Relaxed point defects in Ca3SiO (Pnma)

Each is one defect in a periodic cell, named by the atoms that it adds and removes. Nearby atoms may have rearranged, and its site needn't be the most stable one. Unless it was free, the lattice is the bulk crystal's, which may come from another functional.

O in place of one Si atom (Ca48O17Si15, charge +1, atomic moments summing to 0.3 μB), relaxed in r2SCAN:
80
Lattice="-13.2755 0 0 -6.6378 9.3962 6.6562 -6.6378 9.3962 -6.6562" pbc="T T T"
O -13.28 9.406 -6.641
Ca -8.486 9.068 -5.172
Ca -15.094 9.322 -5.125
Ca -18.423 9.219 -4.826
Ca -11.778 9.256 -4.794
O -20.878 10.857 -4.066
Ca -9.748 11.705 -3.729
Ca -16.48 11.766 -3.406
O -9.956 4.687 -3.293
Si -13.299 7.019 -3.333
Si -6.622 7.038 -3.306
O -9.993 9.348 -3.313
O -16.604 9.413 -3.298
Si -13.251 11.75 -3.347
O -16.57 14.112 -3.308
Ca -16.509 7.037 -3.154
Ca -10.007 7.045 -2.968
Ca -7.958 9.703 -2.095
Ca -14.707 9.519 -1.818
Ca -5.026 4.611 -1.717
Ca -11.616 13.79 -1.733
Ca -11.669 4.362 -1.628
Ca -14.959 4.474 -1.598
Ca -8.344 4.505 -1.613
Ca -14.917 13.996 -1.624
Ca -21.638 14.113 -1.563
Ca -18.19 14.133 -1.611
Ca -11.37 9.671 -1.486
Ca -17.947 9.389 -1.382
Ca -13.168 7.05 -0.305
Ca -13.167 16.459 -0.306
Ca -6.729 7.078 -0.209
Si -3.356 2.378 -0.093
O -19.874 9.448 -0.065
Si -16.628 16.383 -0.051
Ca -19.93 16.473 -0.101
O -6.64 4.707 -0.005
Si -16.603 7.045 -0.012
O -13.243 9.397 0.006
Si -16.571 11.766 -0.049
Si -9.817 11.82 -0.033
O -19.889 14.116 0.01
O -13.242 14.097 -0.007
Si -23.23 16.471 0.023
Si -9.978 2.387 0.142
O -13.289 4.675 0.093
Si -9.971 7.04 0.058
Ca -6.577 2.345 0.187
Ca -13.342 11.747 0.257
Ca -19.812 11.779 0.264
Ca -13.514 2.293 0.618
Ca -8.46 9.361 1.415
Ca -15.062 9.179 1.539
Ca -4.937 4.842 1.618
Ca -11.51 4.939 1.617
Ca -11.552 14.282 1.599
Ca -8.236 4.809 1.704
Ca -14.957 5.154 1.651
Ca -21.511 14.175 1.735
Ca -18.221 14.297 1.702
Ca -14.888 14.345 1.707
Ca -18.433 9.246 1.849
Ca -11.763 9.2 1.822
Ca -16.547 11.749 3.016
Ca -10.04 11.748 3.143
O -16.532 4.697 3.309
Si -6.639 7.025 3.301
O -16.609 9.415 3.342
O -9.943 9.415 3.304
Si -13.287 11.74 3.323
Si -19.878 11.763 3.286
O -23.224 14.094 3.327
Si -13.279 7.01 3.381
Ca -9.817 7.087 3.482
Ca -16.731 7.086 3.621
Ca -8.134 9.618 4.832
Ca -14.815 9.523 4.873
Ca -11.466 9.476 5.14
Ca -18.14 9.74 5.169
O -19.913 9.399 6.652

O in place of one Ca atom (Ca47O17Si16, charge -2), loosely relaxed in r2SCAN:
80
Lattice="-13.2755 0 0 -6.6378 9.3962 6.6562 -6.6378 9.3962 -6.6562" pbc="T T T"
Ca -15.028 9.441 -5.094
Ca -8.379 9.369 -5.114
Ca -18.329 9.015 -4.93
Ca -11.696 9.253 -4.932
O -19.207 12.884 -4.029
Ca -17.002 11.892 -3.736
Ca -10.04 11.759 -3.514
O -16.609 9.406 -3.37
O -9.955 9.411 -3.354
Si -13.247 11.756 -3.36
O -16.57 4.715 -3.341
Si -6.643 7.018 -3.329
Si -13.24 7.065 -3.344
O -23.183 14.095 -3.319
O -16.526 14.101 -3.276
Ca -9.905 7.057 -3.19
Si -20.015 11.502 -3.241
Ca -16.389 7.055 -3.144
Ca -18.531 14.107 -2.133
Ca -11.806 14.067 -1.867
Ca -5.074 4.704 -1.804
Ca -14.866 9.651 -1.787
Ca -8.253 9.524 -1.715
Ca -8.348 4.565 -1.627
Ca -11.639 4.663 -1.622
Ca -18.141 9.42 -1.592
Ca -11.55 9.442 -1.612
Ca -15.124 13.869 -1.572
Ca -15.044 4.483 -1.481
Ca -21.85 13.959 -1.395
Ca -13.417 16.447 -0.271
Ca -19.994 16.453 -0.164
Si -9.886 2.288 -0.119
O -13.339 4.698 -0.078
Ca -13.221 7 -0.072
Ca -6.724 7.05 -0.114
Si -9.883 7.152 -0.072
O -19.93 14.097 -0.058
O -13.246 0.013 -0.008
O -6.628 0.011 -0.008
Si -3.35 2.323 -0.021
O -6.626 4.708 -0.026
Si -16.575 7.073 -0.024
O -19.897 9.408 -0.01
O -13.269 9.417 -0.019
Si -16.612 11.724 0.009
Si -10.005 11.738 0.021
O -13.278 14.11 -0.034
Si -23.222 16.439 -0.012
Si -16.576 16.465 -0.03
Ca -6.541 2.369 0.136
Ca -19.785 11.759 0.119
Ca -13.186 11.77 0.147
Ca -12.951 2.467 0.401
Ca -4.793 4.855 1.509
Ca -15.018 9.338 1.539
Ca -18.11 14.253 1.478
Ca -11.481 14.29 1.518
Ca -8.359 9.377 1.584
Ca -8.348 4.731 1.677
Ca -18.324 9.257 1.734
Ca -11.685 9.317 1.72
Ca -14.811 14.175 1.749
Ca -21.376 14.127 1.844
Ca -14.446 4.746 1.939
Ca -16.678 11.761 3.161
Ca -10.046 11.767 3.163
Ca -9.954 7.003 3.314
Si -6.636 7.064 3.266
O -16.589 9.405 3.3
O -9.95 9.417 3.309
Si -19.892 11.759 3.3
Si -13.258 11.793 3.3
O -16.578 14.106 3.305
Ca -16.483 7.047 3.436
Si -13.327 7.212 3.367
Ca -14.832 9.574 4.879
Ca -8.194 9.641 4.91
Ca -11.514 9.403 5.064
Ca -18.162 9.48 5.061

O in place of one Ca atom (Ca47O17Si16, charge -4), loosely relaxed in r2SCAN:
80
Lattice="-13.2755 0 0 -6.6378 9.3962 6.6562 -6.6378 9.3962 -6.6562" pbc="T T T"
Ca -14.99 9.474 -5.053
Ca -18.286 9.045 -4.981
Ca -11.617 9.31 -4.999
Ca -8.296 9.241 -4.935
Ca -17.258 12.078 -4.035
Si -13.356 7.193 -3.451
Ca -9.849 11.779 -3.525
O -16.664 9.457 -3.39
Si -13.157 11.789 -3.401
O -9.949 4.712 -3.278
Si -6.667 7.003 -3.321
O -9.988 9.374 -3.319
O -23.172 14.101 -3.317
O -16.477 14.069 -3.212
Ca -10.073 7.008 -3.089
Ca -16.461 7.115 -3.113
Si -20.131 11.539 -3.047
Ca -15.029 9.891 -1.785
Ca -11.631 14.065 -1.761
Ca -14.961 4.381 -1.73
Ca -8.241 4.588 -1.713
Ca -4.99 4.662 -1.741
Ca -18.288 9.581 -1.68
Ca -11.679 9.578 -1.722
Ca -14.936 13.763 -1.678
Ca -8.372 9.444 -1.58
Ca -21.615 13.972 -1.608
Ca -18.195 14.007 -1.577
Ca -11.353 4.683 -0.54
Ca -13.624 7.14 -0.396
O -13.554 4.965 -0.273
Si -9.673 2.134 -0.228
Ca -13.456 16.4 -0.245
Si -3.336 2.27 -0.068
Ca -6.608 7.05 -0.103
Si -16.704 7.198 -0.06
O -13.333 9.482 -0.061
Ca -19.928 16.452 -0.056
Ca -6.555 2.342 0.046
O -6.571 4.697 -0.018
Si -9.817 7.183 0.002
O -6.652 9.389 0.046
Si -9.995 11.769 0.02
O -13.292 14.095 -0.014
Si -23.247 16.413 -0.033
Si -16.629 16.43 0.012
O -13.28 18.742 0.009
Si -16.639 11.783 0.127
O -19.933 14.09 0.062
Ca -13.188 2.334 0.192
Ca -19.961 11.728 0.154
Ca -13.113 11.79 0.236
O -11.943 3.765 1.35
Ca -4.705 4.775 1.513
Ca -11.663 9.174 1.615
Ca -15.012 9.479 1.584
Ca -21.663 14.211 1.632
Ca -15.054 14.16 1.633
Ca -11.655 14.335 1.641
Ca -8.219 4.727 1.719
Ca -18.277 9.314 1.692
Ca -8.29 9.259 1.711
Ca -13.813 4.746 1.94
Ca -18.411 14.163 1.93
Ca -10.087 11.711 3.113
Ca -10.082 6.899 3.278
Ca -16.409 7.01 3.281
Si -6.602 7.028 3.31
O -9.988 9.348 3.291
O -16.591 9.383 3.306
Si -19.975 11.655 3.298
Si -13.244 11.769 3.294
O -9.996 14.113 3.284
Ca -16.757 11.787 3.401
Si -13.274 7.216 3.48
Ca -14.839 9.465 4.9
Ca -18.185 9.348 5.032
Ca -11.574 9.385 4.992
Ca -8.311 9.524 4.973
O -13.234 9.394 6.644

Si in place of one O atom (Ca48O15Si17, charge -2), relaxed in r2SCAN:
80
Lattice="-13.2755 0 0 -6.6378 9.3962 6.6562 -6.6378 9.3962 -6.6562" pbc="T T T"
Ca -8.728 8.971 -5.19
Ca -15.138 9.283 -5.183
Ca -11.86 9.283 -4.779
Ca -18.436 8.944 -4.579
Ca -16.732 11.733 -3.585
Ca -9.855 11.727 -3.584
O -9.958 4.698 -3.329
O -3.32 4.698 -3.329
Si -13.318 7.039 -3.341
O -16.546 9.385 -3.275
O -10.012 9.375 -3.276
Si -13.216 11.743 -3.341
Si -6.719 6.899 -3.153
Si -19.843 11.81 -3.091
Ca -16.412 7.022 -3.035
Ca -10.079 7.013 -3.006
Ca -8.107 9.473 -1.863
Ca -14.758 9.643 -1.823
Ca -14.872 4.418 -1.711
Ca -8.222 4.567 -1.723
Ca -14.899 13.777 -1.738
Ca -21.509 14.004 -1.72
Ca -11.558 4.414 -1.584
Ca -4.939 4.607 -1.611
Ca -11.516 13.769 -1.605
Ca -18.199 13.987 -1.594
Ca -11.454 9.625 -1.479
Ca -18.056 9.524 -1.432
Ca -13.208 16.283 -0.627
Ca -13.266 7.059 -0.331
Ca -19.927 16.436 -0.163
Ca -6.619 7.033 -0.118
O -6.639 0 -0.001
Si -0.001 -0.001 0
Si -3.372 2.425 0.019
Si -9.764 2.499 0.029
O -6.627 4.69 0.002
O -13.282 4.766 0.021
Si -16.635 7.043 0.002
Si -10.03 7.051 0.017
O -13.276 9.396 -0.001
O -6.639 9.396 -0.001
Si -16.523 11.74 -0.018
Si -9.918 11.749 -0.003
O -13.271 14.025 -0.022
O -19.926 14.101 -0.003
Si -16.789 16.292 -0.03
Si -23.182 16.366 -0.02
Ca -19.933 11.759 0.117
Ca -6.626 2.356 0.162
Ca -13.287 11.733 0.33
Ca -13.345 2.508 0.627
Ca -8.497 9.268 1.431
Ca -15.098 9.167 1.478
Ca -8.354 4.804 1.593
Ca -15.036 5.023 1.604
Ca -21.614 14.185 1.609
Ca -14.995 14.377 1.582
Ca -5.043 4.788 1.719
Ca -11.654 5.014 1.737
Ca -18.331 14.224 1.722
Ca -11.681 14.374 1.71
Ca -11.796 9.148 1.822
Ca -18.446 9.318 1.862
Ca -16.474 11.779 3.004
Ca -10.141 11.77 3.035
Si -6.71 6.983 3.09
Si -19.833 11.893 3.151
O -9.958 4.697 3.327
O -3.32 4.698 3.328
Si -13.336 7.048 3.34
O -16.541 9.417 3.275
O -10.007 9.407 3.274
Si -13.235 11.753 3.34
Ca -16.697 7.065 3.583
Ca -9.821 7.058 3.583
Ca -8.117 9.847 4.578
Ca -14.694 9.509 4.778
Ca -11.415 9.509 5.182
Ca -17.824 9.819 5.189

Si in place of one O atom (Ca48O15Si17, charge -1, atomic moments summing to 0.4 μB), relaxed in r2SCAN:
80
Lattice="-13.2755 0 0 -6.6378 9.3962 6.6562 -6.6378 9.3962 -6.6562" pbc="T T T"
Ca -15.142 9.301 -5.179
Ca -8.715 8.924 -5.138
Ca -11.862 9.293 -4.776
Ca -18.438 9.006 -4.539
Ca -16.725 11.744 -3.568
Ca -9.827 11.722 -3.582
Si -13.325 7.033 -3.351
Si -13.22 11.744 -3.357
O -9.958 4.698 -3.329
O -3.32 4.698 -3.329
O -16.552 9.39 -3.266
O -10.012 9.369 -3.277
Si -6.728 6.916 -3.167
Si -19.846 11.801 -3.103
Ca -16.415 7.026 -3.033
Ca -10.102 7.008 -2.998
Ca -8.111 9.461 -1.851
Ca -14.753 9.647 -1.824
Ca -14.867 4.413 -1.71
Ca -8.228 4.577 -1.713
Ca -14.918 13.763 -1.727
Ca -21.521 14.008 -1.72
Ca -11.555 4.426 -1.595
Ca -4.933 4.602 -1.618
Ca -11.538 13.757 -1.62
Ca -18.216 13.997 -1.607
Ca -11.452 9.636 -1.476
Ca -18.047 9.526 -1.411
Ca -13.263 16.259 -0.615
Ca -13.263 7.06 -0.341
Ca -6.609 7.031 -0.116
Ca -19.921 16.442 -0.148
O -6.639 0 -0.001
Si -3.288 2.361 0.004
Si -9.779 2.501 0.036
O -6.61 4.682 0.002
O -13.272 4.767 0.024
Si -16.635 7.027 0.007
Si -10.025 7.05 0.014
O -13.276 9.396 -0.001
O -6.639 9.396 -0.001
Si -16.528 11.741 -0.015
Si -9.918 11.765 -0.008
O -13.281 14.025 -0.025
O -19.942 14.11 -0.003
Si -16.774 16.29 -0.037
Si -23.265 16.431 -0.005
Ca -6.632 2.35 0.146
Ca -19.944 11.761 0.115
Ca -13.29 11.731 0.34
Ca -13.29 2.532 0.614
Ca -8.506 9.266 1.41
Ca -15.101 9.156 1.475
Ca -8.337 4.794 1.606
Ca -15.015 5.035 1.619
Ca -21.62 14.19 1.616
Ca -14.998 14.365 1.594
Ca -5.031 4.783 1.719
Ca -11.635 5.029 1.726
Ca -18.326 14.214 1.713
Ca -11.686 14.379 1.709
Ca -11.799 9.144 1.822
Ca -18.442 9.331 1.85
Ca -16.451 11.784 2.997
Ca -10.138 11.765 3.032
Si -6.707 6.99 3.101
Si -19.825 11.875 3.166
O -9.957 4.698 3.328
O -3.32 4.698 3.328
O -16.541 9.422 3.276
O -10 9.402 3.264
Si -13.228 11.759 3.349
Si -13.333 7.047 3.356
Ca -9.828 7.048 3.567
Ca -16.726 7.07 3.581
Ca -8.114 9.786 4.538
Ca -14.691 9.498 4.774
Ca -17.838 9.867 5.138
Ca -11.41 9.49 5.178
Si -6.639 9.395 6.656

Si in place of one Ca atom (Ca47O16Si17, charge -2), loosely relaxed in r2SCAN:
80
Lattice="-13.2755 0 0 -6.6378 9.3962 6.6562 -6.6378 9.3962 -6.6562" pbc="T T T"
Ca -18.245 9.268 -5.009
Ca -8.329 9.345 -5.037
Ca -14.944 9.44 -4.99
Ca -11.626 9.359 -4.993
Ca -16.926 11.983 -3.626
Si -13.297 7.113 -3.39
Si -6.646 7.101 -3.358
O -16.618 9.441 -3.352
Ca -9.957 11.751 -3.449
O -9.948 4.697 -3.295
O -9.96 9.397 -3.342
Si -13.18 11.69 -3.339
Ca -9.978 7.048 -3.231
Ca -16.55 7.073 -3.224
Si -19.999 11.719 -3.224
O -16.222 14.078 -3.207
Ca -14.681 4.601 -2.057
Ca -8.063 4.666 -1.897
Ca -14.56 14.01 -1.9
Ca -21.396 14.064 -1.845
Ca -11.635 9.429 -1.68
Ca -14.934 9.535 -1.704
Ca -18.211 9.494 -1.64
Ca -8.317 9.463 -1.65
Ca -4.739 4.644 -1.463
Ca -11.383 14.015 -1.467
Ca -17.912 14.018 -1.373
Ca -11.335 4.645 -1.236
O -13.423 4.706 -0.341
Si -9.864 2.224 -0.098
Ca -6.595 7.05 -0.101
Si -9.884 7.16 -0.071
Ca -13.248 16.449 -0.112
O -13.27 0.024 0.009
Ca -6.637 2.343 0.033
Si -3.327 2.3 -0.037
O -6.635 4.697 -0.026
Ca -13.168 6.933 0.035
Si -16.641 7.108 -0.033
O -13.275 9.388 -0.002
O -6.636 9.395 -0.005
Si -9.965 11.722 0.008
O -19.898 14.092 0.024
O -13.234 14.096 0.039
Ca -19.876 16.43 -0.009
Si -23.245 16.451 0
Si -16.602 16.474 0.022
Ca -19.944 11.744 0.115
Si -16.569 11.704 0.056
Ca -13.275 11.743 0.129
Ca -13.182 2.518 0.307
Ca -15.154 4.791 1.335
Ca -8.56 4.747 1.427
Ca -21.799 14.15 1.422
Ca -15.153 14.164 1.452
Ca -14.982 9.301 1.606
Ca -11.597 9.387 1.63
Ca -8.293 9.238 1.687
Ca -18.264 9.369 1.669
Ca -5.192 4.727 1.855
Ca -18.475 14.106 1.944
Ca -11.814 14.168 1.87
Si -12.606 4.641 2.685
Ca -10.279 6.801 3.197
Ca -9.954 11.717 3.227
O -3.324 4.695 3.303
Si -13.395 6.997 3.293
Si -6.578 7.085 3.325
O -9.982 9.345 3.304
O -16.592 9.386 3.322
Si -19.917 11.653 3.266
Ca -16.556 11.741 3.278
Si -13.253 11.671 3.331
O -9.984 14.095 3.286
Ca -16.663 7.038 3.385
Ca -14.939 9.366 4.992
Ca -11.562 9.392 5.016
Ca -8.293 9.401 4.967
Ca -18.27 9.521 4.993
O -13.267 9.382 6.638

Si in place of one Ca atom (Ca47O16Si17, charge -4), loosely relaxed in r2SCAN:
80
Lattice="-13.2755 0 0 -6.6378 9.3962 6.6562 -6.6378 9.3962 -6.6562" pbc="T T T"
Ca -11.591 9.095 -5.093
Ca -14.888 9.154 -5.018
Ca -18.241 9.299 -5.004
Ca -8.27 9.537 -4.969
Ca -16.553 11.774 -3.629
Si -13.294 7.031 -3.36
Si -6.609 7.003 -3.365
O -9.983 9.342 -3.356
O -16.592 9.356 -3.356
Ca -10.288 11.68 -3.397
Ca -9.694 7.015 -3.305
Si -19.919 11.476 -3.321
Si -13.315 11.687 -3.331
O -16.446 14.024 -3.27
O -9.996 13.983 -3.348
Ca -16.732 7.017 -3.205
Ca -8.15 4.468 -1.818
Ca -14.783 4.783 -1.776
Ca -14.816 14.184 -1.824
Ca -11.693 9.125 -1.731
Ca -14.947 9.306 -1.652
Ca -18.276 9.561 -1.69
Ca -21.522 13.621 -1.714
Ca -18.152 13.683 -1.683
Ca -4.862 4.488 -1.581
Ca -8.351 9.556 -1.612
Ca -11.478 14.31 -1.617
Ca -11.445 4.855 -1.379
Ca -19.876 16.374 -0.599
Ca -6.644 7.014 -0.263
Ca -13.172 11.764 -0.267
Si -9.879 2.319 -0.081
O -13.333 4.634 -0.147
Si -9.877 7.181 -0.101
O -13.253 9.453 -0.076
O -6.619 0.034 0.01
Si -3.33 2.282 0.012
Ca -12.985 2.384 -0.013
O -6.648 4.691 -0.007
Si -16.578 6.988 -0.036
O -6.614 9.344 0.028
Si -16.603 11.68 0.014
Si -9.95 11.777 -0.004
O -19.902 13.988 0.041
O -13.244 14.092 -0.033
Si -16.57 16.379 -0.009
Si -23.217 16.455 -0.01
O -13.25 18.757 -0.007
Ca -13.377 16.415 0.107
Ca -6.641 2.357 0.313
Ca -19.865 11.68 0.34
Ca -13.198 6.902 0.543
Ca -8.604 4.879 1.482
Ca -15.018 13.907 1.543
Ca -21.625 14.326 1.531
Ca -14.929 4.305 1.559
Ca -18.158 9.097 1.637
Ca -14.899 9.707 1.632
Ca -11.52 9.653 1.56
Ca -5.045 4.923 1.748
Ca -8.235 9.103 1.736
Ca -11.683 14.028 1.734
Ca -18.339 14.312 1.724
Ca -9.68 11.764 3.207
Si -13.239 5.786 3.276
Ca -10.492 6.919 3.28
Ca -16.002 6.988 3.303
Si -13.228 8.118 3.289
O -16.603 9.427 3.305
O -9.886 9.452 3.3
Ca -16.898 11.75 3.307
Si -13.213 11.87 3.251
O -23.202 14.092 3.302
O -16.588 14.085 3.329
Si -6.618 7.034 3.354
Si -19.908 11.691 3.369
Ca -18.229 9.178 4.943
Ca -8.319 9.322 5.007
Ca -14.935 9.701 4.994
Ca -11.587 9.727 4.959

Si in place of one Ca atom (Ca47O16Si17, charge -1, atomic moments summing to 0.4 μB), loosely relaxed in r2SCAN:
80
Lattice="-13.2755 0 0 -6.6378 9.3962 6.6562 -6.6378 9.3962 -6.6562" pbc="T T T"
Ca -18.213 9.253 -5.045
Ca -8.315 9.341 -5.029
Ca -14.925 9.408 -4.978
Ca -11.608 9.363 -5.005
Ca -16.826 11.913 -3.608
Si -13.297 7.109 -3.378
Si -6.64 7.121 -3.358
Ca -9.979 11.756 -3.44
O -9.948 4.697 -3.289
O -16.616 9.436 -3.35
O -9.947 9.408 -3.342
Si -13.21 11.68 -3.337
Si -19.963 11.8 -3.263
Ca -9.975 7.048 -3.23
Ca -16.562 7.063 -3.22
O -16.293 14.079 -3.184
Ca -14.685 4.613 -2.031
Ca -8.057 4.668 -1.905
Ca -14.58 14.004 -1.902
Ca -21.403 14.071 -1.84
Ca -11.647 9.43 -1.694
Ca -18.23 9.488 -1.658
Ca -14.943 9.512 -1.682
Ca -8.34 9.46 -1.626
Ca -4.751 4.64 -1.455
Ca -11.388 14.016 -1.456
Ca -17.911 14.03 -1.374
Ca -11.335 4.649 -1.232
O -13.431 4.695 -0.282
Si -9.875 2.217 -0.096
Ca -6.616 7.05 -0.092
Si -9.885 7.171 -0.075
Ca -13.262 16.443 -0.12
O -13.268 0.019 0.006
Ca -6.665 2.342 0.041
Si -3.33 2.301 -0.026
O -6.658 4.696 -0.018
Ca -13.161 6.939 0.015
Si -16.635 7.103 -0.02
O -19.908 9.41 -0.015
O -13.271 9.381 0.004
Si -16.581 11.707 0.045
Si -9.96 11.729 0.001
O -19.892 14.091 0.019
O -13.243 14.092 0.036
Si -23.239 16.44 -0.009
Ca -19.866 16.422 0.005
Si -16.604 16.48 0.017
Ca -13.281 11.741 0.122
Ca -19.939 11.755 0.124
Ca -13.174 2.475 0.229
Ca -15.202 4.77 1.322
Ca -8.633 4.751 1.411
Ca -21.798 14.152 1.427
Ca -15.157 14.163 1.449
Ca -14.96 9.306 1.623
Ca -11.568 9.393 1.605
Ca -8.277 9.276 1.691
Ca -18.245 9.373 1.651
Ca -5.239 4.725 1.87
Ca -11.819 14.17 1.872
Ca -18.474 14.105 1.956
Si -12.54 4.659 2.592
Ca -10.15 6.881 3.243
Ca -9.956 11.727 3.228
O -3.334 4.694 3.299
Si -13.336 6.936 3.296
Si -6.605 7.093 3.32
O -16.582 9.373 3.319
O -9.976 9.353 3.309
Si -19.915 11.66 3.282
Ca -16.553 11.739 3.285
Si -13.251 11.66 3.328
O -9.984 14.094 3.295
Ca -16.681 7.029 3.384
Ca -14.964 9.37 5.019
Ca -11.581 9.414 5.003
Ca -8.301 9.423 4.982
Ca -18.278 9.501 4.971
O -13.265 9.371 6.636

Si in place of one Ca atom (Ca47O16Si17, charge -3, atomic moments summing to 0.3 μB), relaxed in r2SCAN:
80
Lattice="-13.2755 0 0 -6.6378 9.3962 6.6562 -6.6378 9.3962 -6.6562" pbc="T T T"
O -13.264 9.402 -6.65
Ca -14.934 9.327 -4.996
Ca -11.615 9.34 -4.996
Ca -18.263 9.372 -4.974
Ca -8.307 9.495 -5.022
Ca -16.666 11.862 -3.508
Si -13.279 7.095 -3.439
Si -6.632 7.071 -3.351
O -9.943 4.696 -3.327
Ca -16.709 7.047 -3.295
Ca -9.841 7.047 -3.344
O -16.599 9.406 -3.338
O -9.949 9.399 -3.341
Si -19.913 11.703 -3.288
Si -13.23 11.673 -3.327
Ca -10.068 11.749 -3.335
O -16.254 14.061 -3.203
Ca -14.696 4.765 -2.025
Ca -8.076 4.623 -1.894
Ca -21.351 14.046 -1.892
Ca -14.563 14.181 -1.913
Ca -14.91 9.29 -1.669
Ca -11.627 9.251 -1.662
Ca -8.29 9.49 -1.672
Ca -18.22 9.528 -1.644
Ca -4.773 4.58 -1.478
Ca -11.372 4.746 -1.363
Ca -17.903 13.936 -1.425
Ca -11.356 14.152 -1.449
O -13.399 4.686 -0.336
Si -9.876 2.258 -0.083
Ca -6.607 7.04 -0.133
Si -9.872 7.173 -0.114
Ca -13.267 11.725 -0.109
Ca -19.829 16.441 -0.119
O -13.262 0.032 0.017
Si -3.359 2.267 -0.015
O -6.661 4.695 -0.011
Si -16.642 7.065 -0.04
O -19.91 9.394 -0.004
O -13.256 9.362 0.003
Si -16.566 11.648 0.047
Si -9.955 11.747 -0.001
O -19.885 14.09 0
O -13.227 14.091 0.014
Si -23.248 16.492 0.001
Si -16.572 16.453 0.018
Ca -6.675 2.348 0.114
Ca -19.957 11.745 0.126
Ca -13.266 16.456 0.07
Ca -13.075 2.524 0.205
Ca -13.088 6.818 0.4
Ca -15.202 4.633 1.314
Ca -8.666 4.783 1.392
Ca -15.122 14.033 1.444
Ca -21.776 14.214 1.406
Ca -14.947 9.412 1.634
Ca -8.305 9.199 1.676
Ca -18.263 9.345 1.665
Ca -11.63 9.511 1.677
Ca -5.217 4.767 1.86
Ca -11.811 14.029 1.855
Ca -18.445 14.157 1.877
Si -12.693 4.913 2.741
Ca -10.363 6.819 3.216
O -3.331 4.696 3.299
Ca -16.535 7.054 3.309
Si -6.535 7.112 3.343
O -16.61 9.406 3.318
O -9.96 9.373 3.309
Si -19.911 11.69 3.27
Ca -16.664 11.743 3.315
Si -13.265 11.728 3.305
Ca -9.819 11.732 3.262
O -9.977 14.089 3.279
Si -13.385 7.313 3.413
Ca -8.29 9.344 4.979
Ca -18.262 9.422 4.997
Ca -14.926 9.436 4.98
Ca -11.59 9.48 4.993

Ca in place of one O atom (Ca49O15Si16, charge +2), relaxed in r2SCAN:
80
Lattice="-13.2755 0 0 -6.6378 9.3962 6.6562 -6.6378 9.3962 -6.6562" pbc="T T T"
Ca -15.116 9.233 -5.164
Ca -8.541 9.209 -5.153
Ca -11.827 9.439 -4.818
Ca -18.429 9.7 -4.649
Ca -16.477 11.772 -3.526
Ca -9.826 11.768 -3.447
O -9.952 4.74 -3.322
O -3.325 4.698 -3.325
Si -13.311 7.067 -3.337
O -16.593 9.442 -3.303
O -9.967 9.41 -3.331
Si -19.933 11.828 -3.292
Si -13.26 11.787 -3.304
O -16.592 14.094 -3.326
Ca -10.156 7.073 -3.186
Si -6.595 7.066 -3.189
Ca -16.664 7.072 -3.114
Ca -14.757 9.442 -1.839
Ca -8.13 9.394 -1.826
Ca -14.908 4.709 -1.693
Ca -8.29 4.787 -1.651
Ca -14.988 13.719 -1.704
Ca -11.577 13.991 -1.656
Ca -21.535 14.147 -1.713
Ca -4.957 4.55 -1.623
Ca -11.598 4.552 -1.646
Ca -18.253 13.967 -1.646
Ca -11.453 9.593 -1.502
Ca -18.057 9.608 -1.438
Ca -14.142 16.371 -0.971
Si -22.967 16.456 -0.158
Ca -13.165 7.084 -0.134
Ca -6.459 7.09 -0.075
Ca -19.816 16.465 -0.098
O -6.643 0.042 0
Si -9.983 2.385 0.035
Si -3.262 2.368 0.006
O -13.275 4.736 -0.001
O -6.639 4.707 0.002
Si -16.599 7.05 -0.015
Si -9.985 7.054 -0.032
O -13.275 9.436 -0.003
O -19.911 9.454 -0.005
Si -9.977 11.798 0.023
O -19.921 14.106 -0.003
O -13.264 14.366 -0.009
Si -16.788 16.431 0.004
Ca -6.817 2.369 0.087
Ca -13.38 11.718 0.131
Ca -20.097 11.782 0.091
Si -16.551 11.794 0.053
Ca -13.387 2.455 0.151
Ca -12.258 16.39 0.829
Ca -15.095 9.247 1.497
Ca -8.468 9.225 1.465
Ca -14.954 4.92 1.639
Ca -21.606 14.319 1.631
Ca -4.991 4.672 1.663
Ca -11.627 4.768 1.674
Ca -8.302 4.923 1.653
Ca -18.296 14.094 1.687
Ca -14.971 14.314 1.668
Ca -11.781 9.398 1.824
Ca -18.419 9.517 1.828
Ca -11.618 13.76 1.766
Si -6.648 7.105 3.066
Ca -16.439 11.777 3.244
Ca -9.832 11.762 3.191
O -16.604 4.727 3.313
Si -13.27 7.057 3.285
O -16.588 9.424 3.322
O -9.961 9.434 3.308
Si -19.891 11.834 3.328
Si -13.272 11.773 3.337
Ca -16.713 7.075 3.359
Ca -10.103 7.071 3.42
Ca -8.164 9.734 4.714
Ca -14.737 9.369 4.805
Ca -18.021 9.532 5.154
Ca -11.457 9.571 5.163
